Relaxed structures: Pmmn RuB2(110) on P-3m1 CaZn2P2(0001)

4 cells of RuB2(110) on 6 of CaZn2P2(0001), with [001] along [11-20]; the film is strained by −0.8% and −4.7% in the plane and +2.2% along its normal. The learned potential PET-MAD placed the film on the substrate, for up to three pairs of terminations. DFT then relaxed up to 6 Å on each side of the interface, with the rest of the substrate held and the rest of the film rigid, and the same atoms of each slab alone.

The interface (80 B, 24 Ca, 48 P, 40 Ru and 48 Zn atoms), relaxed in r2SCAN+rVV10:
240
Lattice="4.0037 0 0 0 20.8039 0 0 0 51.2" pbc="T T F"
Zn 2 1.157 6.809
Zn 4.002 4.624 6.809
Zn 2 8.091 6.809
Zn 4.002 11.559 6.809
Zn 2 15.026 6.809
Zn 4.002 18.493 6.809
P 4.001 2.312 7.165
P 1.999 5.779 7.165
P 4.001 9.246 7.165
P 1.999 12.713 7.165
P 4.001 16.181 7.165
P 1.999 19.648 7.165
Ca 4.003 0 9.078
Ca 2.001 3.467 9.078
Ca 4.003 6.934 9.078
Ca 2.001 10.402 9.078
Ca 4.003 13.869 9.078
Ca 2.001 17.336 9.078
P 2.002 1.155 10.848
P 0 4.622 10.848
P 2.002 8.09 10.848
P 0 11.557 10.848
P 2.002 15.024 10.848
P 0 18.492 10.848
Zn 0 2.312 11.545
Zn 2.002 5.779 11.545
Zn 0 9.246 11.545
Zn 2.002 12.713 11.545
Zn 0 16.181 11.545
Zn 2.002 19.648 11.545
Zn 2.002 1.156 13.352
Zn 0 4.623 13.352
Zn 2.002 8.09 13.352
Zn 0 11.558 13.352
Zn 2.002 15.025 13.352
Zn 0 18.492 13.352
P 0 2.312 14.057
P 2.002 5.779 14.057
P 0 9.246 14.057
P 2.002 12.713 14.057
P 0 16.181 14.057
P 2.002 19.648 14.057
Ca 0 0 15.844
Ca 2.002 3.467 15.844
Ca 0 6.935 15.844
Ca 2.002 10.402 15.844
Ca 0 13.869 15.844
Ca 2.002 17.337 15.844
P 2.002 1.156 17.63
P 0 4.623 17.63
P 2.002 8.09 17.63
P 0 11.558 17.63
P 2.002 15.025 17.63
P 0 18.492 17.63
Zn 0 2.312 18.335
Zn 2.002 5.779 18.335
Zn 0 9.246 18.335
Zn 2.002 12.713 18.335
Zn 0 16.181 18.335
Zn 2.002 19.648 18.335
Zn 2.002 1.156 20.143
Zn 0 4.623 20.143
Zn 2.002 8.09 20.143
Zn 0 11.558 20.143
Zn 2.002 15.025 20.143
Zn 0 18.492 20.143
P 0 2.312 20.847
P 2.002 5.779 20.847
P 0 9.246 20.847
P 2.002 12.713 20.847
P 0 16.181 20.847
P 2.002 19.648 20.847
Ca 0 0 22.634
Ca 2.002 3.467 22.634
Ca 0 6.935 22.634
Ca 2.002 10.402 22.634
Ca 0 13.869 22.634
Ca 2.002 17.337 22.634
P 2.002 1.156 24.42
P 0 4.623 24.42
P 2.002 8.09 24.42
P 0 11.558 24.42
P 2.002 15.025 24.42
P 0 18.492 24.42
Zn 0 2.312 25.125
Zn 2.002 5.779 25.125
Zn 0 9.246 25.125
Zn 2.002 12.713 25.125
Zn 0 16.181 25.125
Zn 2.002 19.648 25.125
Zn 2.002 1.156 26.933
Zn 0 4.623 26.933
Zn 2.002 8.09 26.933
Zn 0 11.558 26.933
Zn 2.002 15.025 26.933
Zn 0 18.492 26.933
P 0.01 9.216 27.633
P 2.002 12.72 27.59
P 0 16.169 27.59
P 1.99 19.658 27.617
P 3.98 2.314 27.673
P 2.002 5.787 27.702
Ca 2.046 10.451 29.308
Ca 1.903 3.476 29.446
Ca 3.987 13.899 29.406
Ca 2.004 17.257 29.363
Ca 3.961 20.734 29.4
Ca 0.015 6.989 29.513
P 0.058 11.594 30.861
P 0.038 18.423 30.888
P 3.99 4.666 31.314
P 1.917 14.922 31.403
P 1.626 1.106 31.649
Zn 3.617 2.375 31.728
P 2.123 8.178 31.663
Zn 0.092 9.497 31.793
Zn 2.052 12.504 31.769
Zn 3.887 16.238 31.806
Zn 2.087 19.318 31.818
Zn 2.028 5.782 31.925
B 1.682 14.322 33.419
B 0.604 1.126 33.49
B 1.572 9.073 33.553
B 0.568 11.682 33.704
B 1.722 3.784 33.836
B 0.577 16.877 33.797
B 1.625 19.461 33.845
B 0.508 6.447 33.904
Ru 3.737 4.555 34.04
Ru 2.566 1.956 34.114
Ru 2.472 7.228 34.121
Ru 3.7 15.073 34.222
Ru 3.654 9.86 34.271
Ru 2.514 12.443 34.265
Ru 2.51 17.651 34.305
Ru 3.67 20.216 34.325
B 0.578 2.633 34.544
B 0.577 13.219 34.491
B 1.683 5.32 34.586
B 0.524 8.011 34.596
B 1.641 10.55 34.556
B 1.676 15.726 34.606
B 1.623 0.15 34.702
B 0.543 18.349 34.696
B 1.646 2.382 36.09
B 0.566 4.991 36.089
B 1.631 7.612 36.125
B 0.567 10.218 36.138
B 1.617 12.826 36.11
B 0.561 15.397 36.111
B 1.643 18.006 36.182
B 0.551 20.611 36.178
Ru 3.698 3.132 36.602
Ru 2.511 5.729 36.636
Ru 2.517 0.544 36.69
Ru 3.693 8.322 36.675
Ru 2.51 10.939 36.675
Ru 3.676 13.543 36.672
Ru 2.514 16.126 36.678
Ru 3.688 18.728 36.727
B 1.638 3.862 37.137
B 0.562 6.462 37.135
B 1.638 9.075 37.146
B 0.561 11.689 37.145
B 0.567 1.283 37.175
B 1.626 14.274 37.154
B 0.562 16.857 37.163
B 1.636 19.475 37.179
B 1.639 0.942 38.621
B 0.556 3.543 38.62
B 1.639 6.143 38.621
B 0.556 8.744 38.62
B 1.639 11.344 38.621
B 0.556 13.945 38.62
B 1.639 16.545 38.621
B 0.556 19.146 38.62
Ru 3.698 1.684 39.132
Ru 2.501 4.285 39.13
Ru 3.698 6.885 39.132
Ru 2.501 9.486 39.13
Ru 3.698 12.086 39.132
Ru 2.501 14.687 39.13
Ru 3.698 17.287 39.132
Ru 2.501 19.888 39.13
B 1.64 2.426 39.64
B 0.555 5.025 39.642
B 1.64 7.627 39.64
B 0.555 10.226 39.642
B 1.64 12.828 39.64
B 0.555 15.426 39.642
B 1.64 18.029 39.64
B 0.555 20.628 39.642
B 0.562 2.106 41.105
B 1.636 4.706 41.105
B 0.562 7.306 41.105
B 1.636 9.907 41.105
B 0.562 12.508 41.105
B 1.636 15.108 41.105
B 0.562 17.709 41.105
B 1.636 20.309 41.105
Ru 3.696 0.246 41.578
Ru 2.507 2.847 41.575
Ru 3.696 5.447 41.578
Ru 2.507 8.048 41.575
Ru 3.696 10.648 41.578
Ru 2.507 13.249 41.575
Ru 3.696 15.849 41.578
Ru 2.507 18.45 41.575
B 1.639 0.979 42.129
B 0.56 3.579 42.132
B 1.639 6.179 42.129
B 0.56 8.78 42.132
B 1.639 11.38 42.129
B 0.56 13.981 42.132
B 1.639 16.581 42.129
B 0.56 19.182 42.132
B 0.547 0.598 43.69
B 1.658 3.199 43.693
B 0.547 5.799 43.69
B 1.658 8.4 43.693
B 0.547 11 43.69
B 1.658 13.601 43.693
B 0.547 16.201 43.69
B 1.658 18.802 43.693
Ru 2.514 1.323 44.039
Ru 3.692 3.923 44.044
Ru 2.514 6.524 44.039
Ru 3.692 9.124 44.044
Ru 2.514 11.725 44.039
Ru 3.692 14.325 44.044
Ru 2.514 16.925 44.039
Ru 3.692 19.526 44.044
B 0.541 2.133 44.502
B 1.658 4.734 44.507
B 0.541 7.334 44.502
B 1.658 9.935 44.507
B 0.541 12.535 44.502
B 1.658 15.136 44.507
B 0.541 17.736 44.502
B 1.658 20.337 44.507

The strained slab of Pmmn RuB2(110) alone (80 B and 40 Ru atoms), relaxed in r2SCAN+rVV10:
120
Lattice="4.0037 0 0 0 20.8039 0 0 0 24" pbc="T T F"
B 0.512 1.226 6.602
B 1.613 3.826 6.602
B 0.512 6.427 6.602
B 1.613 9.027 6.602
B 0.512 11.628 6.602
B 1.613 14.228 6.602
B 0.512 16.829 6.602
B 1.613 19.429 6.602
Ru 2.484 2.024 7.1
Ru 3.645 4.624 7.1
Ru 2.484 7.225 7.1
Ru 3.645 9.825 7.1
Ru 2.484 12.426 7.1
Ru 3.645 15.026 7.1
Ru 2.484 17.627 7.1
Ru 3.645 20.227 7.1
B 1.617 0.155 7.453
B 0.508 2.755 7.453
B 1.617 5.356 7.453
B 0.508 7.956 7.453
B 1.617 10.557 7.453
B 0.508 13.157 7.453
B 1.617 15.758 7.453
B 0.508 18.358 7.453
B 1.605 2.407 8.992
B 0.52 5.008 8.992
B 1.605 7.608 8.992
B 0.52 10.209 8.992
B 1.605 12.809 8.992
B 0.52 15.41 8.992
B 1.605 18.01 8.992
B 0.52 20.611 8.992
Ru 2.475 0.533 9.542
Ru 3.653 3.133 9.543
Ru 2.475 5.734 9.542
Ru 3.653 8.334 9.543
Ru 2.475 10.935 9.542
Ru 3.653 13.535 9.543
Ru 2.475 16.136 9.542
Ru 3.653 18.736 9.543
B 0.528 1.274 10.023
B 1.596 3.875 10.023
B 0.528 6.475 10.023
B 1.596 9.076 10.023
B 0.528 11.676 10.023
B 1.596 14.277 10.023
B 0.528 16.877 10.023
B 1.596 19.478 10.023
B 1.604 0.947 11.491
B 0.52 3.549 11.49
B 1.604 6.148 11.491
B 0.52 8.75 11.49
B 1.604 11.349 11.491
B 0.52 13.951 11.49
B 1.604 16.55 11.491
B 0.52 19.152 11.49
Ru 3.663 1.689 12.001
Ru 2.466 4.29 12
Ru 3.663 6.89 12.001
Ru 2.466 9.492 12
Ru 3.663 12.091 12.001
Ru 2.466 14.693 12
Ru 3.663 17.292 12.001
Ru 2.466 19.893 12
B 1.605 2.432 12.509
B 0.519 5.03 12.511
B 1.605 7.633 12.509
B 0.519 10.231 12.511
B 1.605 12.834 12.509
B 0.519 15.432 12.511
B 1.605 18.035 12.509
B 0.519 20.633 12.511
B 0.527 2.111 13.974
B 1.601 4.712 13.974
B 0.527 7.312 13.974
B 1.601 9.913 13.974
B 0.527 12.513 13.974
B 1.601 15.114 13.974
B 0.527 17.714 13.974
B 1.601 20.314 13.974
Ru 3.66 0.252 14.447
Ru 2.471 2.853 14.444
Ru 3.66 5.453 14.447
Ru 2.471 8.053 14.444
Ru 3.66 10.654 14.447
Ru 2.471 13.254 14.444
Ru 3.66 15.855 14.447
Ru 2.471 18.456 14.444
B 1.604 0.984 14.998
B 0.525 3.585 15.001
B 1.604 6.185 14.998
B 0.525 8.786 15.001
B 1.604 11.386 14.998
B 0.525 13.987 15.001
B 1.604 16.587 14.998
B 0.525 19.188 15.001
B 0.512 0.604 16.559
B 1.622 3.205 16.562
B 0.512 5.805 16.559
B 1.622 8.406 16.562
B 0.512 11.006 16.559
B 1.622 13.607 16.562
B 0.512 16.207 16.559
B 1.622 18.808 16.562
Ru 2.479 1.328 16.908
Ru 3.657 3.929 16.913
Ru 2.479 6.529 16.908
Ru 3.657 9.13 16.913
Ru 2.479 11.73 16.908
Ru 3.657 14.331 16.913
Ru 2.479 16.931 16.908
Ru 3.657 19.532 16.913
B 0.506 2.139 17.371
B 1.623 4.74 17.376
B 0.506 7.34 17.371
B 1.623 9.941 17.376
B 0.506 12.541 17.371
B 1.623 15.142 17.376
B 0.506 17.742 17.371
B 1.623 20.343 17.376
